Relaxed structures: La3Si2F

In La3Si2F, every La atom was replaced by Y, Gd or Lu. Each began in the structure of La3Si2F, and the atoms and the lattice relaxed within its symmetry.

La3Si2F (P-4m2), unstable to distortion according to a learned potential, relaxed in PBEsol (VASP):
{"group": "P-4m2", "cell": {"a": 4.167, "c": 9.11}, "sites": [["F", "1a", 0, 0, 0], ["La", "1d", 0, 0, 0.5], ["La", "2g", 0, 0.5, 0.8557], ["Si", "2g", 0, 0.5, 0.2611]]}
